Relaxed structures: P63/mmc K3P(10-10) on Cmc21 Zn2PN3(100)

1 cell of K3P(10-10) on 2 of Zn2PN3(100), with [1-210] along [010]; the film is strained by −1.3% and −3.6% in the plane and +2.4% along its normal. The learned potential PET-MAD placed the film on the substrate, for up to three pairs of terminations. DFT then relaxed up to 6 Å on each side of the interface, with the rest of the substrate held and the rest of the film rigid, and the same atoms of each slab alone.

The interface (30 K, 48 N, 26 P and 32 Zn atoms), relaxed in r2SCAN+rVV10:
136
Lattice="0 5.4378 0 -9.8398 0 0 0 0 57.6" pbc="T T F"
N -7.852 1.644 7.252
N -2.932 1.644 7.252
Zn -9.748 1.952 7.339
Zn -4.828 1.952 7.339
Zn -7.286 3.486 7.341
Zn -2.366 3.486 7.341
N -5.393 3.795 7.253
N -0.473 3.795 7.253
N -5.73 0.652 8.622
N -0.81 0.652 8.622
P -7.446 0.882 8.603
P -2.526 0.882 8.603
P -4.986 4.558 8.604
P -0.066 4.558 8.604
N -8.19 4.788 8.623
N -3.27 4.788 8.623
N -7.843 1.648 9.981
N -2.923 1.648 9.981
N -5.383 3.79 9.98
N -0.463 3.79 9.98
Zn -9.835 1.855 10.204
Zn -4.915 1.855 10.204
Zn -7.375 3.583 10.204
Zn -2.455 3.583 10.204
Zn -7.383 0.866 11.754
Zn -2.463 0.866 11.754
Zn -4.925 4.571 11.754
Zn -0.005 4.571 11.754
N -5.39 1.066 11.958
N -0.47 1.066 11.958
N -7.85 4.371 11.958
N -2.93 4.371 11.958
P -4.982 1.851 13.302
P -0.062 1.851 13.302
N -8.201 2.075 13.302
N -3.281 2.075 13.302
N -5.741 3.363 13.302
N -0.821 3.363 13.302
P -7.442 3.587 13.302
P -2.522 3.587 13.302
N -5.39 1.066 14.646
N -0.47 1.066 14.646
N -7.85 4.371 14.646
N -2.93 4.371 14.646
Zn -7.38 0.866 14.836
Zn -2.46 0.866 14.836
Zn -4.92 4.572 14.836
Zn -0.001 4.572 14.836
Zn -4.92 1.853 16.422
Zn -0.001 1.853 16.422
Zn -7.38 3.584 16.422
Zn -2.46 3.584 16.422
N -7.85 1.653 16.612
N -2.93 1.653 16.612
N -5.39 3.785 16.612
N -0.47 3.785 16.612
N -5.741 0.644 17.956
N -0.821 0.644 17.956
P -7.442 0.868 17.956
P -2.522 0.868 17.956
P -4.982 4.57 17.956
P -0.062 4.57 17.956
N -8.201 4.794 17.956
N -3.281 4.794 17.956
N -7.857 1.659 19.299
N -2.931 1.668 19.295
N -5.382 3.788 19.31
N -0.485 3.775 19.295
Zn -4.925 1.855 19.496
Zn -0.007 1.85 19.497
Zn -7.365 3.587 19.503
Zn -2.481 3.6 19.518
Zn -7.345 0.829 21.007
Zn -2.473 0.879 21.037
Zn -0.012 4.563 21.033
Zn -4.918 4.546 21.14
N -5.36 1.037 21.256
N -0.48 1.056 21.271
N -7.877 4.349 21.288
N -2.92 4.394 21.308
N -5.77 3.314 22.531
P -0.058 1.823 22.641
P -4.989 1.854 22.62
N -8.19 2.009 22.597
N -3.282 2.106 22.621
N -0.82 3.341 22.622
P -7.41 3.519 22.615
P -2.552 3.632 22.692
Zn -7.171 0.581 23.71
Zn -2.36 0.81 23.807
Zn -9.718 4.652 23.778
N -0.451 1.048 24.005
N -5.362 1.094 23.973
N -7.848 4.254 24.012
N -2.868 4.391 24.066
Zn -4.461 5.177 25.086
K -6.318 2.695 25.848
K -1.588 4.442 26.529
K -8.246 5.292 26.995
P -4.794 5.082 27.328
K -2.978 2.168 28.326
P -9.561 2.48 28.624
K -6.377 2.427 29.109
K -9.824 5.17 30.276
K -4.596 5.096 30.482
K -8.167 2.42 32.084
K -1.656 2.398 32.081
P -4.912 2.406 32.16
P -9.83 5.132 33.681
K -6.575 5.112 33.759
K -3.244 5.14 33.757
K -9.814 2.412 35.38
K -4.902 2.405 35.462
K -8.167 5.139 37.086
K -1.656 5.117 37.083
P -4.912 5.125 37.161
P -9.83 2.413 38.683
K -6.575 2.393 38.761
K -3.244 2.421 38.759
K -9.814 5.131 40.382
K -4.902 5.124 40.464
K -8.167 2.42 42.088
K -1.656 2.398 42.085
P -4.912 2.406 42.163
P -9.83 5.132 43.685
K -6.575 5.112 43.763
K -3.244 5.14 43.761
K -9.808 2.411 45.328
K -4.9 2.403 45.608
K -1.665 5.13 47.046
K -8.143 5.131 47.065
P -4.902 5.125 47.353
P -9.824 2.413 48.565
K -6.608 2.413 48.944
K -3.201 2.411 48.932
K -0.003 5.137 50.397

The strained slab of P63/mmc K3P(10-10) alone (30 K and 10 P atoms), relaxed in r2SCAN+rVV10:
40
Lattice="0 5.4378 0 -9.8398 0 0 0 0 38.4" pbc="T T F"
K -4.935 2.411 6.726
K -8.163 5.125 8.175
K -1.731 5.122 8.191
P -4.951 5.124 8.557
P -0.033 2.402 9.768
K -6.633 2.402 10.06
K -3.27 2.405 10.073
K -0.028 5.119 11.512
K -4.966 5.12 11.795
K -8.202 2.416 13.361
P -4.947 2.402 13.436
K -1.69 2.395 13.358
K -6.609 5.108 15.036
K -3.279 5.137 15.034
P -0.025 5.128 14.958
K -4.936 2.401 16.739
K -0.009 2.409 16.657
K -8.202 5.135 18.363
P -4.947 5.121 18.438
K -1.69 5.114 18.36
K -6.609 2.389 20.038
K -3.279 2.418 20.035
P -0.025 2.409 19.96
K -4.936 5.12 21.741
K -0.009 5.128 21.658
K -8.202 2.416 23.365
P -4.947 2.402 23.44
K -1.69 2.395 23.362
K -6.609 5.108 25.039
K -3.279 5.137 25.037
P -0.025 5.128 24.962
K -0.002 2.408 26.605
K -4.934 2.399 26.885
K -8.177 5.128 28.342
K -1.699 5.127 28.323
P -4.936 5.122 28.629
P -0.018 2.409 29.842
K -6.643 2.409 30.221
K -3.235 2.408 30.209
K -0.037 5.133 31.674
